Relaxed structures from a DFT study of a Si vacancy near the interface of SiO2 on the polar faces of 4H-SiC

They can include metastable forms and reference structures, such as a clean host or a free molecule. Learned potentials proposed many of the starting structures, and made any amorphous part.

A periodic cell (C91H8O63Si119, net moment 2 μB), relaxed in r2SCAN:
281
Lattice="11.0972 0 0 -0.4268 11.089 0 -0.8096 0.6209 25.9901" pbc="T T T"
C 4.06 4.633 0.494
C 4.929 1.633 0.636
C 3.17 7.623 0.617
C 7.959 1.039 0.723
C 1.884 2.38 0.746
C 0.97 5.299 0.715
C 6.157 6.861 0.688
C 8.275 9.024 0.69
C 2.316 10.558 0.745
C 10.849 0.109 0.75
C 10.012 3.049 0.772
C 7.032 3.887 0.765
C 9.182 6.064 0.803
C 0.182 8.286 0.789
C 5.302 9.814 0.77
Si 3.624 2.896 1.221
Si 2.753 5.851 1.158
Si 6.594 2.172 1.335
Si 5.737 5.128 1.282
Si 7.853 7.319 1.341
Si 4.877 8.083 1.32
Si 1.894 8.816 1.33
Si 7.032 10.319 1.257
Si 4.032 11.04 1.349
Si 1.457 0.659 1.365
Si 0.603 3.577 1.37
Si 8.736 4.314 1.379
Si -0.227 6.582 1.422
Si 9.982 9.497 1.363
Si 9.631 1.363 1.482
C 3.619 2.896 3.149
C 2.749 5.84 3.114
C 1.467 0.667 3.246
C 6.594 2.148 3.223
C 0.617 3.607 3.249
C 5.728 5.109 3.183
C 7.875 7.317 3.223
C 4.878 8.069 3.204
C 1.904 8.803 3.219
C 9.999 9.519 3.245
C 7.033 10.309 3.179
C 4.034 11.034 3.228
C 9.601 1.386 3.317
C 8.735 4.353 3.252
C -0.223 6.569 3.276
Si 6.17 0.427 3.849
Si 3.183 1.177 3.843
Si 5.308 3.383 3.83
Si 2.339 4.122 3.808
Si 7.438 5.591 3.843
Si 4.448 6.339 3.811
Si 1.495 7.069 3.839
Si 6.591 8.569 3.824
Si 0.209 1.893 3.909
Si 8.297 2.63 3.88
Si 10.444 4.842 3.881
Si 9.582 7.802 3.876
Si 3.606 9.304 3.852
Si 0.617 10.025 3.866
Si 8.726 10.749 3.885
C 6.17 0.415 5.742
C 3.182 1.171 5.746
C 5.312 3.376 5.731
C 2.341 4.12 5.719
C 7.442 5.594 5.736
C 4.453 6.341 5.716
C 1.492 7.071 5.735
C 6.59 8.564 5.725
C 3.607 9.302 5.747
C 0.199 1.896 5.785
C 8.296 2.63 5.763
C 10.442 4.848 5.762
C 9.587 7.807 5.759
C 0.619 10.03 5.76
C 8.726 10.754 5.766
Si 5.728 5.106 6.347
Si 1.481 0.667 6.395
Si 9.578 1.394 6.38
Si 6.585 2.135 6.372
Si 3.611 2.889 6.377
Si 0.639 3.626 6.374
Si 8.727 4.361 6.369
Si 2.761 5.837 6.366
Si -0.216 6.578 6.366
Si 7.868 7.328 6.35
Si 4.884 8.065 6.36
Si 1.904 8.799 6.374
Si 10.011 9.531 6.391
Si 7.019 10.277 6.383
Si 4.034 11.026 6.377
C 8.729 4.361 8.249
C 5.723 5.106 8.227
C -0.212 6.583 8.246
C 7.867 7.338 8.223
C 1.48 0.67 8.287
C 9.577 1.393 8.255
C 6.581 2.125 8.259
C 3.613 2.883 8.28
C 0.643 3.628 8.254
C 2.758 5.832 8.257
C 4.886 8.064 8.271
C 1.904 8.802 8.259
C 10.012 9.537 8.279
C 7.022 10.28 8.27
C 4.031 11.022 8.269
Si 6.989 3.859 8.838
Si 9.16 6.12 8.829
Si 7.875 0.915 8.916
Si 4.881 1.647 8.937
Si 1.909 2.401 8.921
Si 10.037 3.109 8.851
Si 4.033 4.608 8.909
Si 1.054 5.346 8.907
Si 6.169 6.827 8.867
Si 3.178 7.559 8.891
Si 0.202 8.304 8.9
Si 8.296 9.048 8.9
Si 5.315 9.791 8.907
Si 2.334 10.521 8.909
Si -0.663 11.269 8.906
C 10.047 3.102 10.715
C 6.981 3.844 10.693
C 9.164 6.129 10.684
C 6.292 6.709 10.718
C 3.005 7.506 10.736
C 7.889 0.927 10.833
C 1.904 2.411 10.831
C 4.035 4.602 10.822
C 1.046 5.335 10.822
C 0.192 8.304 10.796
C 8.303 9.053 10.803
C 5.361 9.967 10.756
C 2.324 10.529 10.804
C -0.667 11.281 10.801
C 4.876 1.651 10.872
Si 8.727 4.363 11.111
Si 1.471 0.68 11.415
Si 5.752 5.084 11.415
Si -0.25 6.568 11.405
Si 7.885 7.327 11.425
Si 1.904 8.816 11.438
Si 10.017 9.553 11.404
Si 9.592 1.434 11.459
Si 6.604 2.156 11.457
Si 3.595 2.899 11.504
Si 0.6 3.621 11.462
Si 2.77 5.831 11.467
Si 7.035 10.275 11.468
Si 4.007 10.988 11.501
C 8.736 4.349 12.837
C 1.477 0.684 13.275
C 5.813 5.086 13.294
C -0.278 6.54 13.309
C 7.904 7.285 13.324
C 1.887 8.803 13.314
C 10.021 9.567 13.273
C 9.588 1.462 13.44
C 6.621 2.177 13.39
C 0.566 3.632 13.418
C 2.789 5.863 13.368
C 7.028 10.281 13.362
C 4.016 10.985 13.421
C 3.582 2.925 13.469
Si 7.637 5.445 13.82
C 4.931 8.072 13.803
Si 8.356 2.885 13.892
Si 10.197 4.799 13.863
Si 1.43 7.076 13.909
Si 9.613 7.825 13.87
Si 0.618 10.054 13.899
Si 8.742 10.79 13.95
Si 6.169 0.431 13.983
Si 3.161 1.156 13.975
Si 0.228 1.882 14.008
Si 5.348 3.406 13.977
Si 4.547 6.28 13.973
Si 2.248 4.199 14.054
Si 6.699 8.545 14.059
Si 3.532 9.251 14.109
C 8.722 4.409 15.163
H 1.279 7.137 15.358
O 9.604 7.973 15.504
O 0.659 10.225 15.545
O 6.051 0.444 15.6
O 2.957 1.036 15.608
O 5.514 3.574 15.615
O 4.747 6.08 15.603
O 8.788 10.55 15.586
O 0.436 1.671 15.671
O 1.997 4.48 15.672
O 7.074 8.59 15.68
O 3.23 9.008 15.727
Si 1.533 0.55 16.24
H 8.705 4.447 16.25
Si 8.574 9.042 16.178
Si 5.172 4.843 16.562
H 10.397 1.765 17.095
Si 2.398 5.112 17.121
O 2.452 6.729 17.131
Si 6.216 0.773 17.16
Si 3.049 8.243 17.161
O 7.45 1.802 17.321
O 3.862 4.505 17.45
O 6.266 5.227 17.681
O 8.841 8.992 17.746
O 4.886 1.493 17.761
O 4.535 8.194 17.786
O 1.238 11.488 17.839
O 6.068 10.433 17.886
O 10.017 1.542 17.957
O 2.053 9.062 18.14
O 1.483 4.558 18.337
Si 8.608 2.165 18.391
O 8.728 3.787 18.53
Si 5.578 9.078 18.633
O 8.956 6.497 18.71
Si 8.411 8.008 18.954
O 6.797 8.088 19.011
Si 1.464 10.321 18.972
Si 4.546 2.217 19.177
O 2.978 2.581 19.317
Si 5.879 5.033 19.285
O 5.466 3.488 19.488
Si 8.705 5.092 19.493
Si 1.868 3.691 19.669
H 4.838 5.953 19.734
O 0.042 10.049 19.675
O 8.158 1.458 19.778
O 4.851 9.537 19.989
O 0.512 2.991 20.216
O 7.231 5.242 20.15
O 2.499 10.661 20.194
O 4.972 1.142 20.297
O 9.035 8.597 20.311
O 9.805 4.887 20.652
Si 4.057 10.747 20.683
Si 10.077 9.71 20.844
O 2.421 4.655 20.881
Si 8.655 1.182 21.286
Si -0.528 3.614 21.307
O 9.239 11.003 21.337
O 9.497 2.498 21.736
O 1.047 6.711 21.752
O -0.232 9.043 22.093
O 7.334 0.943 22.211
Si 1.644 5.259 22.177
O 4.519 10.652 22.233
O 0.402 4.231 22.507
Si 0.19 7.646 22.76
Si 5.616 11.522 23.07
O 9.96 6.803 23.197
O 2.53 5.523 23.505
O 5.211 1.569 23.829
O 8.831 4.461 24.088
O 1.139 7.916 24.05
O 4.1 3.701 24.212
O 9.766 2.032 24.308
O 5.082 5.988 24.302
O 3.935 8.18 24.26
O 6.676 8.247 24.267
O 2.387 10.115 24.324
O 8.708 10.374 24.323
O 6.161 10.656 24.307
O -0.003 11.235 24.322
O 2.614 1.585 24.357
Si 9.587 5.878 24.463
Si 3.678 5.179 24.599
Si 4.066 2.206 24.743
Si 5.321 7.512 24.81
Si 2.442 8.561 24.759
Si 7.316 9.669 24.828
Si 1.497 11.317 24.893
Si 9.631 11.625 24.876
Si 8.797 3.122 25.034
O 7.444 2.141 25.314
O -0.096 5.663 25.275
O 8.544 6.763 25.345
H 0.992 3.013 25.64
H 6.254 4.496 25.661
H -0.647 8.86 25.684
H 4.46 10.446 25.668

A periodic cell (C91H8O63Si119, charge -2, net moment 2 μB), relaxed in r2SCAN:
281
Lattice="11.0972 0 0 -0.4268 11.089 0 -0.8096 0.6209 25.9901" pbc="T T T"
C 4.06 4.633 0.493
C 4.931 1.633 0.634
C 3.169 7.624 0.616
C 7.959 1.04 0.723
C 1.884 2.381 0.746
C 0.97 5.299 0.717
C 6.157 6.861 0.687
C 8.274 9.025 0.688
C 2.316 10.558 0.746
C 10.849 0.109 0.75
C 10.013 3.05 0.771
C 7.032 3.888 0.764
C 9.182 6.064 0.803
C 0.181 8.286 0.788
C 5.302 9.814 0.768
Si 3.624 2.896 1.228
Si 2.752 5.851 1.166
Si 6.596 2.173 1.341
Si 5.738 5.127 1.288
Si 7.853 7.319 1.345
Si 4.877 8.084 1.325
Si 1.893 8.816 1.336
Si 7.031 10.319 1.265
Si 1.458 0.66 1.372
Si 0.604 3.577 1.378
Si 8.736 4.315 1.385
Si -0.227 6.582 1.427
Si 9.982 9.497 1.369
Si 4.033 11.04 1.355
Si 9.631 1.363 1.487
C 3.62 2.896 3.147
C 2.75 5.84 3.111
C 1.467 0.667 3.245
C 6.594 2.148 3.221
C 0.617 3.607 3.249
C 5.729 5.108 3.181
C 7.876 7.317 3.22
C 4.878 8.07 3.2
C 1.904 8.803 3.217
C 9.999 9.519 3.243
C 7.034 10.311 3.177
C 4.034 11.034 3.226
C 9.601 1.387 3.317
C 8.736 4.353 3.251
C -0.222 6.569 3.274
Si 5.309 3.383 3.839
Si 2.34 4.122 3.818
Si 4.449 6.339 3.819
Si 1.496 7.07 3.848
Si 6.592 8.569 3.832
Si 6.171 0.427 3.858
Si 3.183 1.177 3.852
Si 0.209 1.894 3.918
Si 8.297 2.631 3.89
Si 10.445 4.843 3.891
Si 7.438 5.592 3.852
Si 9.583 7.803 3.885
Si 3.607 9.304 3.86
Si 0.617 10.025 3.875
Si 8.727 10.749 3.894
C 6.17 0.414 5.742
C 3.183 1.171 5.744
C 5.313 3.374 5.729
C 2.343 4.12 5.718
C 7.443 5.594 5.733
C 4.455 6.34 5.709
C 1.495 7.072 5.734
C 6.592 8.564 5.718
C 3.609 9.301 5.741
C 0.2 1.897 5.785
C 8.296 2.631 5.763
C 10.443 4.849 5.762
C 9.589 7.807 5.756
C 0.62 10.031 5.758
C 8.726 10.754 5.766
Si 1.482 0.668 6.406
Si 9.578 1.394 6.393
Si 6.585 2.133 6.386
Si 3.613 2.89 6.39
Si 0.64 3.628 6.386
Si 8.726 4.362 6.381
Si 5.728 5.106 6.359
Si 2.766 5.839 6.38
Si -0.213 6.579 6.379
Si 7.869 7.329 6.363
Si 4.887 8.064 6.371
Si 1.908 8.801 6.388
Si 10.012 9.531 6.404
Si 7.018 10.274 6.397
Si 4.034 11.023 6.39
C 8.73 4.362 8.248
C 5.724 5.105 8.222
C -0.207 6.585 8.246
C 7.87 7.338 8.219
C 1.479 0.672 8.286
C 9.576 1.393 8.256
C 6.582 2.123 8.26
C 3.615 2.883 8.28
C 0.645 3.631 8.255
C 2.765 5.835 8.256
C 4.891 8.061 8.252
C 1.908 8.805 8.255
C 10.014 9.537 8.279
C 7.02 10.276 8.269
C 4.03 11.019 8.266
Si 9.161 6.125 8.843
Si 7.871 0.907 8.931
Si 1.911 2.403 8.93
Si 10.038 3.111 8.86
Si 6.987 3.861 8.851
Si 4.038 4.613 8.921
Si 1.064 5.353 8.923
Si 6.168 6.828 8.896
Si 3.191 7.567 8.922
Si 0.21 8.306 8.914
Si 8.293 9.045 8.912
Si 5.309 9.779 8.934
Si 2.336 10.52 8.92
Si -0.663 11.268 8.915
Si 4.881 1.641 8.951
C 10.051 3.101 10.715
C 6.983 3.836 10.697
C 9.176 6.13 10.687
C 6.288 6.714 10.708
C 3.043 7.53 10.734
C 7.89 0.915 10.836
C 1.906 2.412 10.83
C 4.041 4.609 10.822
C 1.059 5.336 10.824
C 0.192 8.311 10.798
C 8.298 9.049 10.803
C 5.343 9.939 10.755
C 2.322 10.532 10.803
C -0.666 11.281 10.801
C 4.871 1.653 10.872
Si 8.727 4.366 11.111
Si 1.476 0.677 11.416
Si 5.764 5.114 11.412
Si -0.243 6.569 11.404
Si 7.858 7.316 11.42
Si 1.93 8.799 11.434
Si 10.01 9.546 11.403
Si 9.588 1.431 11.458
Si 6.606 2.152 11.453
Si 3.604 2.909 11.502
Si 0.606 3.629 11.461
Si 2.793 5.871 11.461
Si 7.003 10.253 11.469
Si 4.023 10.968 11.497
C 8.741 4.35 12.835
C 1.48 0.684 13.276
C 5.816 5.095 13.302
C -0.275 6.542 13.306
C 7.901 7.285 13.326
C 1.894 8.803 13.313
C 10.019 9.568 13.269
C 9.593 1.463 13.434
C 6.624 2.177 13.382
C 0.573 3.634 13.418
C 2.796 5.871 13.363
C 7.027 10.282 13.364
C 4.019 10.986 13.418
C 3.586 2.928 13.463
C 4.931 8.081 13.744
Si 7.634 5.454 13.809
Si 8.357 2.886 13.881
Si 10.201 4.804 13.855
Si 1.44 7.079 13.898
Si 9.603 7.822 13.858
Si 0.627 10.041 13.888
Si 8.733 10.787 13.937
Si 6.168 0.425 13.966
Si 3.174 1.151 13.964
Si 0.232 1.883 13.999
Si 5.354 3.416 13.961
Si 2.263 4.216 14.036
Si 4.569 6.361 13.971
Si 6.62 8.526 14.045
Si 3.591 9.197 14.095
C 8.727 4.408 15.156
H 1.279 7.125 15.349
O 9.622 7.978 15.497
O 0.641 10.229 15.54
O 6.055 0.465 15.594
O 2.957 1.047 15.604
O 5.516 3.529 15.614
O 4.704 6.017 15.609
O 8.799 10.563 15.581
O 0.432 1.673 15.673
O 2.011 4.47 15.671
O 7.088 8.595 15.677
O 3.157 9.056 15.738
Si 8.577 9.046 16.148
Si 1.536 0.547 16.218
H 8.712 4.445 16.242
Si 5.162 4.802 16.544
Si 6.209 0.791 17.142
H 10.39 1.729 17.063
Si 2.418 5.108 17.105
O 2.464 6.722 17.149
Si 3.035 8.253 17.132
O 7.441 1.823 17.331
O 3.866 4.47 17.473
O 6.264 5.183 17.672
O 8.858 9.003 17.729
O 4.884 1.513 17.765
O 4.524 8.214 17.772
O 1.246 11.478 17.827
O 10.021 1.555 17.944
O 6.062 10.463 17.894
O 2.041 9.031 18.169
O 1.49 4.561 18.331
Si 8.614 2.174 18.378
O 8.739 3.792 18.547
Si 5.574 9.09 18.604
O 8.955 6.508 18.714
Si 8.411 8.027 18.925
O 6.798 8.103 18.99
Si 1.468 10.315 18.956
Si 4.54 2.224 19.179
O 2.967 2.571 19.341
Si 5.865 5.031 19.266
O 5.446 3.495 19.532
Si 8.692 5.105 19.491
Si 1.865 3.698 19.656
H 4.835 5.967 19.708
O 0.046 10.069 19.684
O 8.173 1.464 19.774
O 4.864 9.535 19.984
O 7.216 5.252 20.141
O 0.5 3.012 20.212
O 2.503 10.659 20.188
O 4.972 1.142 20.297
O 9.027 8.612 20.296
O 9.784 4.904 20.667
Si 4.061 10.743 20.666
Si 10.073 9.717 20.832
O 2.416 4.656 20.882
Si 8.658 1.189 21.28
Si -0.539 3.629 21.302
O 9.239 11.008 21.347
O 9.497 2.505 21.741
O 1.046 6.714 21.753
O -0.245 9.041 22.088
O 7.334 0.952 22.206
Si 1.641 5.26 22.174
O 4.521 10.651 22.224
O 0.394 4.24 22.506
Si 0.186 7.65 22.756
Si 5.614 11.523 23.058
O 9.958 6.803 23.198
O 2.527 5.521 23.505
O 5.207 1.567 23.823
O 1.136 7.922 24.046
O 8.833 4.459 24.087
O 4.099 3.701 24.211
O 9.767 2.032 24.311
O 5.077 5.99 24.298
O 3.931 8.18 24.259
O 6.671 8.251 24.266
O 2.385 10.116 24.324
O 8.707 10.376 24.324
O 6.163 10.659 24.297
O -0.002 11.236 24.322
O 2.615 1.584 24.357
Si 9.588 5.877 24.464
Si 3.675 5.179 24.603
Si 4.068 2.206 24.746
Si 5.318 7.513 24.814
Si 2.439 8.562 24.763
Si 7.313 9.673 24.83
Si 1.496 11.318 24.898
Si 9.632 11.625 24.881
Si 8.799 3.122 25.039
O 7.444 2.143 25.311
O -0.095 5.667 25.274
O 8.54 6.759 25.341
H 0.992 3.014 25.641
H 6.256 4.496 25.66
H -0.648 8.86 25.683
H 4.461 10.448 25.666

A periodic cell (C91H8O63Si119), relaxed in r2SCAN:
281
Lattice="11.0972 0 0 -0.4268 11.089 0 -0.8096 0.6209 25.9901" pbc="T T T"
C 4.057 4.609 0.509
C 3.169 7.597 0.632
C 7.963 1.011 0.735
C 4.928 1.608 0.652
C 0.972 5.274 0.731
C 6.156 6.835 0.702
C 8.275 9 0.7
C 10.851 0.082 0.765
C 1.883 2.351 0.76
C 10.016 3.022 0.786
C 7.032 3.86 0.774
C 9.183 6.039 0.815
C 0.183 8.261 0.81
C 5.305 9.788 0.785
C 2.317 10.531 0.763
Si 3.621 2.869 1.236
Si 2.752 5.826 1.176
Si 6.597 2.143 1.344
Si 5.737 5.1 1.293
Si 4.877 8.057 1.336
Si 7.034 10.291 1.275
Si 1.458 0.63 1.385
Si 0.606 3.55 1.385
Si 8.738 4.287 1.386
Si -0.226 6.557 1.439
Si 7.853 7.293 1.351
Si 1.896 8.79 1.351
Si 9.982 9.471 1.382
Si 4.033 11.013 1.367
Si 9.634 1.334 1.496
C 2.749 5.815 3.131
C 6.596 2.114 3.23
C 3.614 2.865 3.163
C 5.727 5.078 3.193
C 7.875 7.289 3.235
C 4.879 8.041 3.222
C 1.907 8.776 3.242
C 7.035 10.277 3.197
C 4.034 11.002 3.248
C 1.467 0.635 3.267
C 9.603 1.355 3.333
C 0.62 3.579 3.265
C 8.737 4.324 3.259
C -0.222 6.544 3.294
C 9.999 9.49 3.268
Si 5.307 3.347 3.83
Si 2.341 4.098 3.826
Si 7.439 5.562 3.848
Si 4.448 6.311 3.825
Si 6.591 8.537 3.845
Si 6.171 0.393 3.865
Si 3.184 1.143 3.864
Si 0.21 1.865 3.925
Si 8.298 2.6 3.887
Si 10.446 4.814 3.891
Si 1.497 7.044 3.86
Si 9.578 7.773 3.897
Si 3.609 9.272 3.88
Si 0.619 9.993 3.893
Si 8.724 10.719 3.908
C 5.308 3.331 5.72
C 2.346 4.101 5.742
C 7.442 5.559 5.738
C 4.456 6.31 5.73
C 6.59 8.528 5.749
C 6.169 0.377 5.759
C 3.184 1.133 5.77
C 0.2 1.869 5.801
C 8.296 2.6 5.767
C 10.446 4.823 5.769
C 1.493 7.047 5.758
C 9.577 7.774 5.784
C 3.615 9.263 5.784
C 0.622 9.994 5.793
C 8.719 10.722 5.793
Si 5.727 5.059 6.326
Si 1.479 0.638 6.414
Si 9.576 1.367 6.393
Si 6.584 2.099 6.369
Si 3.612 2.857 6.383
Si 0.641 3.605 6.387
Si 8.732 4.331 6.365
Si 2.766 5.826 6.397
Si -0.216 6.551 6.38
Si 7.853 7.285 6.378
Si 4.897 8.021 6.4
Si 1.915 8.765 6.418
Si 10.006 9.499 6.414
Si 7.007 10.24 6.416
Si 4.042 10.986 6.414
C 6.581 2.083 8.25
C 8.738 4.332 8.238
C 5.717 5.017 8.18
C 1.472 0.648 8.303
C 9.571 1.368 8.266
C 3.607 2.851 8.281
C 0.647 3.618 8.266
C 2.77 5.841 8.304
C -0.209 6.564 8.257
C 7.849 7.282 8.269
C 4.92 8 8.316
C 1.925 8.769 8.318
C 10.002 9.505 8.3
C 6.997 10.239 8.319
C 4.044 10.975 8.318
Si 7.004 3.809 8.805
Si 9.168 6.087 8.832
Si 7.865 0.883 8.921
Si 4.882 1.624 8.942
Si 1.905 2.385 8.928
Si 10.042 3.088 8.853
Si 4.028 4.579 8.897
Si 1.063 5.343 8.921
Si 6.155 6.676 8.915
Si 0.204 8.284 8.921
Si 8.28 9.007 8.918
Si 2.328 10.509 8.938
Si -0.673 11.245 8.919
Si 3.244 7.565 8.995
Si 5.298 9.71 9
C 10.058 3.096 10.716
C 7.007 3.849 10.652
C 9.155 6.117 10.679
C 7.844 0.902 10.828
C 1.91 2.43 10.832
C 4.061 4.652 10.798
C 1.081 5.388 10.831
C 0.201 8.305 10.81
C 8.254 9.026 10.811
C 2.31 10.549 10.823
C -0.686 11.274 10.811
C 4.875 1.662 10.863
C 3.378 7.68 10.942
C 5.212 9.655 10.946
Si 8.738 4.35 11.102
Si 5.831 5.191 11.23
Si 1.457 0.697 11.424
Si 6.593 2.178 11.442
Si -0.256 6.583 11.418
Si 7.898 7.302 11.437
Si 9.999 9.541 11.417
Si 9.566 1.423 11.461
Si 3.61 2.931 11.491
Si 0.615 3.648 11.464
Si 2.823 5.911 11.47
Si 1.919 8.832 11.457
Si 6.959 10.251 11.462
Si 3.998 11.009 11.51
C 4.638 8.376 11.664
C 8.731 4.363 12.826
C 5.817 5.172 13.15
C 4.841 8.161 13.235
C 1.456 0.715 13.28
C -0.305 6.562 13.317
C 7.87 7.3 13.299
C 1.847 8.838 13.321
C 9.991 9.586 13.284
C 6.996 10.318 13.333
C 9.562 1.478 13.44
C 6.603 2.223 13.369
C 3.572 2.97 13.449
C 0.554 3.659 13.416
C 2.775 5.899 13.363
C 3.992 11.038 13.417
Si 7.618 5.466 13.783
Si 4.552 6.387 13.824
Si 8.335 2.909 13.885
Si 5.338 3.494 13.89
Si 10.179 4.82 13.862
Si 1.406 7.109 13.91
Si 9.572 7.847 13.862
Si 6.604 8.569 13.921
Si 0.593 10.084 13.907
Si 8.7 10.806 13.941
Si 6.144 0.476 13.964
Si 3.144 1.202 13.972
Si 0.204 1.909 14.003
Si 2.238 4.239 14.041
Si 3.526 9.278 14.03
C 8.688 4.437 15.149
H 1.244 7.171 15.355
O 5.524 3.76 15.513
O 4.839 6.298 15.46
O 9.476 7.967 15.491
O 6.059 0.48 15.579
O 2.93 1.093 15.605
O 6.913 8.592 15.565
O 0.65 10.258 15.554
O 8.684 10.541 15.572
O 0.398 1.702 15.667
O 1.971 4.527 15.657
O 3.333 9.003 15.658
Si 8.409 9.028 16.124
Si 1.509 0.596 16.236
H 8.655 4.483 16.235
Si 5.202 5.047 16.447
Si 6.213 0.768 17.144
H 10.373 1.775 17.102
Si 2.4 5.197 17.078
O 2.429 6.813 17.078
Si 3.076 8.303 17.112
O 7.423 1.82 17.329
O 3.903 4.673 17.336
O 6.284 5.382 17.599
O 4.861 1.45 17.738
O 8.684 8.981 17.691
O 1.63 0.467 17.838
O 4.534 8.208 17.793
O 6.086 10.423 17.852
O 9.989 1.546 17.961
O 2.097 9.165 18.074
O 1.527 4.647 18.323
Si 8.585 2.18 18.394
O 8.714 3.803 18.516
Si 5.568 9.1 18.642
O 8.941 6.514 18.697
Si 8.365 8.014 18.941
Si 1.473 10.379 18.948
Si 4.555 2.255 19.116
O 6.754 8.091 19.08
O 2.997 2.658 19.247
Si 5.874 5.091 19.186
O 5.502 3.526 19.31
Si 8.686 5.108 19.479
Si 1.889 3.754 19.641
H 4.807 5.961 19.668
O 0.066 10.047 19.661
O 8.143 1.482 19.788
O 4.835 9.62 19.968
O 7.2 5.271 20.102
O 0.524 3.054 20.167
O 2.497 10.742 20.172
O 4.966 1.234 20.294
O 9.042 8.62 20.262
O 9.774 4.897 20.649
Si 4.052 10.833 20.668
Si 10.086 9.714 20.82
O 2.444 4.681 20.879
Si 8.668 1.191 21.284
Si -0.52 3.635 21.281
O 9.248 11.008 21.315
O 9.535 2.496 21.722
O 1.052 6.72 21.753
O -0.25 9.032 22.079
O 7.357 0.959 22.229
Si 1.655 5.271 22.175
O 4.515 10.717 22.216
O 0.411 4.241 22.484
Si 0.183 7.645 22.761
Si 5.63 11.536 23.078
O 9.964 6.786 23.207
O 2.53 5.527 23.513
O 5.237 1.573 23.867
O 8.844 4.437 24.104
O 1.128 7.917 24.055
O 4.067 3.679 24.22
O 9.78 2.007 24.316
O 5.082 5.959 24.32
O 3.932 8.148 24.272
O 6.675 8.221 24.283
O 2.401 10.094 24.344
O 8.708 10.352 24.334
O 6.16 10.626 24.291
O 0.002 11.2 24.34
O 2.62 1.553 24.369
Si 9.596 5.859 24.473
Si 3.669 5.161 24.611
Si 4.065 2.187 24.761
Si 5.32 7.485 24.825
Si 2.44 8.537 24.773
Si 7.313 9.648 24.835
Si 1.501 11.289 24.911
Si 9.636 11.598 24.889
Si 8.81 3.095 25.047
O 7.464 2.103 25.327
O -0.089 5.645 25.289
O 8.552 6.743 25.356
H 0.989 2.979 25.655
H 6.254 4.469 25.67
H -0.643 8.837 25.705
H 4.464 10.421 25.683
